Relaxed surfaces of ScNiB3 (P3m1)

Miller indices refer to the conventional cell with roughly a = 3.1 Å, c = 16.5 Å. A slab's termination, or an adsorbate's site, needn't be the most stable one. Unless it was free, the lattice is the bulk crystal's, which may come from another functional.

A (0001) slab (9 B, 3 Ni and 3 Sc atoms), relaxed in RPBE with the first 10 atoms held:
15
Lattice="3.1465 0 0 -1.5732 2.7249 0 0 0 29.9153" pbc="T T F"
Ni 0 0 6.26
B 1.573 0.908 7.33
B 0 1.817 7.329
Sc 0 0 9.14
B 1.573 0.908 10.934
B 0 1.817 10.934
Sc 0 0 12.712
B 1.573 0.908 14.487
B 0 1.817 14.485
Sc 0 0 16.298
B 0 1.817 17.949
B 1.573 0.908 17.997
Ni 0 0 19.399
B 1.573 0.908 20.425
Ni 0 1.817 21.165

A (0001) slab with H added as an adsorbate (27 B, 1 H, 9 Ni and 9 Sc atoms), relaxed in RPBE with the first 30 atoms held:
46
Lattice="0 5.4498 0 -4.7197 2.7249 0 0 0 29.9153" pbc="T T F"
Ni 0 0 6.26
Ni -1.573 2.725 6.26
Ni -3.146 5.45 6.26
B -1.573 0.908 7.33
B -3.146 1.817 7.329
B 0 1.817 7.329
B -3.146 3.633 7.33
B 0 3.633 7.33
B -1.573 4.542 7.329
Sc 0 0 9.14
Sc -1.573 2.725 9.14
Sc -3.146 5.45 9.14
B -1.573 0.908 10.934
B -3.146 1.817 10.934
B 0 1.817 10.934
B -3.146 3.633 10.934
B 0 3.633 10.934
B -1.573 4.542 10.934
Sc 0 0 12.712
Sc -1.573 2.725 12.712
Sc -3.146 5.45 12.712
B -1.573 0.908 14.487
B -3.146 1.817 14.485
B 0 1.817 14.485
B -3.146 3.633 14.487
B 0 3.633 14.487
B -1.573 4.542 14.485
Sc 0 0 16.298
Sc -1.573 2.725 16.298
Sc -3.146 5.45 16.298
B -1.571 0.907 17.912
B -3.139 1.812 17.938
B -0.006 1.812 17.946
B -1.573 4.549 17.946
B -3.148 3.635 18.048
B -0.002 3.633 18.048
Ni -0.157 0.091 19.41
Ni -1.59 2.533 19.387
Ni -2.989 5.56 19.387
B -0.017 3.626 20.187
B -3.149 3.652 20.187
B -1.622 0.936 20.883
Ni -1.575 4.381 21.128
Ni -4.582 4.623 21.128
Ni -3.328 1.922 21.165
H -2.047 1.182 22.113

A (0001) slab with H added as an adsorbate (27 B, 1 H, 9 Ni and 9 Sc atoms), relaxed in RPBE with the first 30 atoms held:
46
Lattice="0 5.4498 0 -4.7197 2.7249 0 0 0 29.9153" pbc="T T F"
Ni 0 0 6.26
Ni -1.573 2.725 6.26
Ni -3.146 5.45 6.26
B -1.573 0.908 7.33
B -3.146 1.817 7.329
B 0 1.817 7.329
B -3.146 3.633 7.33
B 0 3.633 7.33
B -1.573 4.542 7.329
Sc 0 0 9.14
Sc -1.573 2.725 9.14
Sc -3.146 5.45 9.14
B -1.573 0.908 10.934
B -3.146 1.817 10.934
B 0 1.817 10.934
B -3.146 3.633 10.934
B 0 3.633 10.934
B -1.573 4.542 10.934
Sc 0 0 12.712
Sc -1.573 2.725 12.712
Sc -3.146 5.45 12.712
B -1.573 0.908 14.487
B -3.146 1.817 14.485
B 0 1.817 14.485
B -3.146 3.633 14.487
B 0 3.633 14.487
B -1.573 4.542 14.485
Sc 0 0 16.298
Sc -1.573 2.725 16.298
Sc -3.146 5.45 16.298
B -1.573 0.908 17.975
B -0.005 1.82 17.953
B -3.146 3.633 18.022
B 0 3.633 17.975
B -1.568 4.545 17.953
B -3.146 7.26 17.953
Ni -1.397 2.623 19.439
Ni -0.176 5.348 19.439
Ni -3.146 5.653 19.439
B -3.146 3.633 19.93
B -1.573 0.908 20.636
B 0 3.633 20.636
Ni -3.146 2.049 21.199
Ni -4.518 4.425 21.199
Ni -1.775 4.425 21.199
H -3.146 3.633 22.133

A (0001) slab with H added as an adsorbate (27 B, 1 H, 9 Ni and 9 Sc atoms), relaxed in RPBE with the first 30 atoms held:
46
Lattice="0 5.4498 0 -4.7197 2.7249 0 0 0 29.9153" pbc="T T F"
Ni 0 0 6.26
Ni -1.573 2.725 6.26
Ni -3.146 5.45 6.26
B -1.573 0.908 7.33
B -3.146 1.817 7.329
B 0 1.817 7.329
B -3.146 3.633 7.33
B 0 3.633 7.33
B -1.573 4.542 7.329
Sc 0 0 9.14
Sc -1.573 2.725 9.14
Sc -3.146 5.45 9.14
B -1.573 0.908 10.934
B -3.146 1.817 10.934
B 0 1.817 10.934
B -3.146 3.633 10.934
B 0 3.633 10.934
B -1.573 4.542 10.934
Sc 0 0 12.712
Sc -1.573 2.725 12.712
Sc -3.146 5.45 12.712
B -1.573 0.908 14.487
B -3.146 1.817 14.485
B 0 1.817 14.485
B -3.146 3.633 14.487
B 0 3.633 14.487
B -1.573 4.542 14.485
Sc 0 0 16.298
Sc -1.573 2.725 16.298
Sc -3.146 5.45 16.298
B -3.146 1.823 17.944
B -3.146 3.633 17.912
B -4.715 4.539 17.944
B -1.578 4.539 17.944
B -1.573 0.908 18.046
B 0 3.633 18.046
Ni -4.567 2.813 19.398
Ni -1.726 2.813 19.398
Ni -3.146 5.273 19.398
B -1.573 0.908 20.218
B 0 3.633 20.218
B -3.146 3.633 20.819
Ni -0.144 1.9 21.152
Ni -1.43 4.624 21.152
Ni -3.146 7.101 21.152
H -3.146 3.633 22.111

A (0001) slab with OH added as an adsorbate (27 B, 1 H, 9 Ni, 1 O and 9 Sc atoms), relaxed in RPBE with the first 30 atoms held:
47
Lattice="0 5.4498 0 -4.7197 2.7249 0 0 0 29.9153" pbc="T T F"
Ni 0 0 6.26
Ni -1.573 2.725 6.26
Ni -3.146 5.45 6.26
B -1.573 0.908 7.33
B -3.146 1.817 7.329
B 0 1.817 7.329
B -3.146 3.633 7.33
B 0 3.633 7.33
B -1.573 4.542 7.329
Sc 0 0 9.14
Sc -1.573 2.725 9.14
Sc -3.146 5.45 9.14
B -1.573 0.908 10.934
B -3.146 1.817 10.934
B 0 1.817 10.934
B -3.146 3.633 10.934
B 0 3.633 10.934
B -1.573 4.542 10.934
Sc 0 0 12.712
Sc -1.573 2.725 12.712
Sc -3.146 5.45 12.712
B -1.573 0.908 14.487
B -3.146 1.817 14.485
B 0 1.817 14.485
B -3.146 3.633 14.487
B 0 3.633 14.487
B -1.573 4.542 14.485
Sc 0 0 16.298
Sc -1.573 2.725 16.298
Sc -3.146 5.45 16.298
B -1.573 0.912 17.933
B -1.575 4.552 17.93
B -0.01 1.806 17.954
B -3.154 3.632 18.042
B -4.714 6.356 18.04
B -3.139 7.255 17.951
Ni -1.578 2.634 19.277
Ni -0.207 5.482 19.413
Ni -2.892 5.502 19.475
B -4.662 6.321 20.144
B -3.177 3.609 20.161
Ni -4.66 4.579 21.044
Ni -3.234 1.9 21.074
Ni -1.538 4.092 21.186
B -1.592 6.179 21.317
O -1.705 5.582 22.666
H -0.877 5.708 23.164

A (0001) slab with OH added as an adsorbate (27 B, 1 H, 9 Ni, 1 O and 9 Sc atoms), relaxed in RPBE with the first 30 atoms held:
47
Lattice="0 5.4498 0 -4.7197 2.7249 0 0 0 29.9153" pbc="T T F"
Ni 0 0 6.26
Ni -1.573 2.725 6.26
Ni -3.146 5.45 6.26
B -1.573 0.908 7.33
B -3.146 1.817 7.329
B 0 1.817 7.329
B -3.146 3.633 7.33
B 0 3.633 7.33
B -1.573 4.542 7.329
Sc 0 0 9.14
Sc -1.573 2.725 9.14
Sc -3.146 5.45 9.14
B -1.573 0.908 10.934
B -3.146 1.817 10.934
B 0 1.817 10.934
B -3.146 3.633 10.934
B 0 3.633 10.934
B -1.573 4.542 10.934
Sc 0 0 12.712
Sc -1.573 2.725 12.712
Sc -3.146 5.45 12.712
B -1.573 0.908 14.487
B -3.146 1.817 14.485
B 0 1.817 14.485
B -3.146 3.633 14.487
B 0 3.633 14.487
B -1.573 4.542 14.485
Sc 0 0 16.298
Sc -1.573 2.725 16.298
Sc -3.146 5.45 16.298
B -3.141 1.818 17.936
B -1.579 4.543 17.936
B 0 1.81 17.961
B -3.147 3.63 17.965
B 0 3.633 18.038
B -1.572 6.355 17.965
Ni 0 0.075 19.369
Ni -1.754 2.637 19.445
Ni -2.966 5.362 19.445
B 0 3.583 20.024
B -3.119 3.607 20.607
B -1.6 6.332 20.607
Ni 0 1.906 21.083
Ni -1.4 4.441 21.261
Ni -3.32 7.166 21.261
O 0 4.41 22.745
H 0 5.229 23.267

A (0001) slab with OH added as an adsorbate (27 B, 1 H, 9 Ni, 1 O and 9 Sc atoms), relaxed in RPBE with the first 33 atoms held:
47
Lattice="0 5.4498 0 -4.7197 2.7249 0 0 0 29.9153" pbc="T T F"
Ni -3.146 1.817 6.247
Ni 0 1.817 6.247
Ni -1.573 4.542 6.247
B -1.573 0.908 6.987
B -3.146 3.633 6.987
B 0 3.633 6.987
Ni 0 0 8.016
Ni -1.573 2.725 8.016
Ni -3.146 5.45 8.016
B -1.573 0.908 9.428
B -3.146 3.633 9.428
B 0 3.633 9.428
B -3.146 1.817 9.467
B 0 1.817 9.467
B -1.573 4.542 9.467
Sc 0 0 11.117
Sc -1.573 2.725 11.117
Sc -3.146 5.45 11.117
B -1.573 0.908 12.928
B -3.146 1.817 12.93
B 0 1.817 12.93
B -3.146 3.633 12.928
B 0 3.633 12.928
B -1.573 4.542 12.93
Sc 0 0 14.704
Sc -1.573 2.725 14.704
Sc -3.146 5.45 14.704
B -1.573 0.908 16.481
B -3.146 1.817 16.481
B 0 1.817 16.481
B -3.146 3.633 16.481
B 0 3.633 16.481
B -1.573 4.542 16.481
Sc -1.57 2.726 18.273
Sc -3.146 5.448 18.253
Sc -0.003 5.451 18.273
B -3.146 3.646 20.004
B -3.146 7.248 19.999
B -1.552 0.905 20.091
B -0.033 1.829 20.092
B -0.021 3.63 20.091
B -1.54 4.554 20.092
Ni -3.146 5.435 21.092
Ni -4.608 2.74 21.246
Ni -1.685 2.74 21.246
O -3.146 2.609 22.732
H -3.146 3.39 23.309

A (0001) slab with OH added as an adsorbate (27 B, 1 H, 9 Ni, 1 O and 9 Sc atoms), relaxed in RPBE with the first 30 atoms held:
47
Lattice="0 5.4498 0 -4.7197 2.7249 0 0 0 29.9153" pbc="T T F"
Ni 0 0 6.26
Ni -1.573 2.725 6.26
Ni -3.146 5.45 6.26
B -1.573 0.908 7.33
B -3.146 1.817 7.329
B 0 1.817 7.329
B -3.146 3.633 7.33
B 0 3.633 7.33
B -1.573 4.542 7.329
Sc 0 0 9.14
Sc -1.573 2.725 9.14
Sc -3.146 5.45 9.14
B -1.573 0.908 10.934
B -3.146 1.817 10.934
B 0 1.817 10.934
B -3.146 3.633 10.934
B 0 3.633 10.934
B -1.573 4.542 10.934
Sc 0 0 12.712
Sc -1.573 2.725 12.712
Sc -3.146 5.45 12.712
B -1.573 0.908 14.487
B -3.146 1.817 14.485
B 0 1.817 14.485
B -3.146 3.633 14.487
B 0 3.633 14.487
B -1.573 4.542 14.485
Sc 0 0 16.298
Sc -1.573 2.725 16.298
Sc -3.146 5.45 16.298
B -3.134 1.815 17.949
B -0.012 1.815 17.949
B -3.139 3.634 18.027
B -0.007 3.634 18.027
B -1.573 4.558 17.962
B -1.573 6.349 17.959
Ni -0.014 0.05 19.29
Ni -3.133 5.5 19.29
Ni -1.573 2.416 19.565
B -3.081 3.579 20.209
B -0.065 3.579 20.209
Ni -1.573 4.607 21.004
Ni -4.426 4.553 21.168
Ni -3.44 7.277 21.168
B -1.573 1.104 21.53
O -1.573 1.564 22.884
H -1.573 2.535 22.985

A (0001) slab (27 B, 9 Ni and 9 Sc atoms), relaxed in RPBE with the first 30 atoms held:
45
Lattice="0 5.4498 0 -4.7197 2.7249 0 0 0 29.9153" pbc="T T F"
Ni 0 0 6.26
Ni -1.573 2.725 6.26
Ni -3.146 5.45 6.26
B -1.573 0.908 7.33
B -3.146 1.817 7.329
B 0 1.817 7.329
B -3.146 3.633 7.33
B 0 3.633 7.33
B -1.573 4.542 7.329
Sc 0 0 9.14
Sc -1.573 2.725 9.14
Sc -3.146 5.45 9.14
B -1.573 0.908 10.934
B -3.146 1.817 10.934
B 0 1.817 10.934
B -3.146 3.633 10.934
B 0 3.633 10.934
B -1.573 4.542 10.934
Sc 0 0 12.712
Sc -1.573 2.725 12.712
Sc -3.146 5.45 12.712
B -1.573 0.908 14.487
B -3.146 1.817 14.485
B 0 1.817 14.485
B -3.146 3.633 14.487
B 0 3.633 14.487
B -1.573 4.542 14.485
Sc 0 0 16.298
Sc -1.573 2.725 16.298
Sc -3.146 5.45 16.298
B -3.144 1.816 17.947
B -0.002 1.816 17.947
B -1.573 4.545 17.947
B -1.573 0.909 17.968
B -3.146 3.634 18.017
B 0 3.634 18.008
Ni -1.562 2.667 19.397
Ni -3.102 5.49 19.397
Ni -0.057 5.47 19.397
B -3.147 3.634 20.337
B 0 3.634 20.386
B -1.573 0.909 20.552
Ni -3.182 1.851 21.164
Ni -1.585 4.495 21.164
Ni -4.673 4.557 21.163
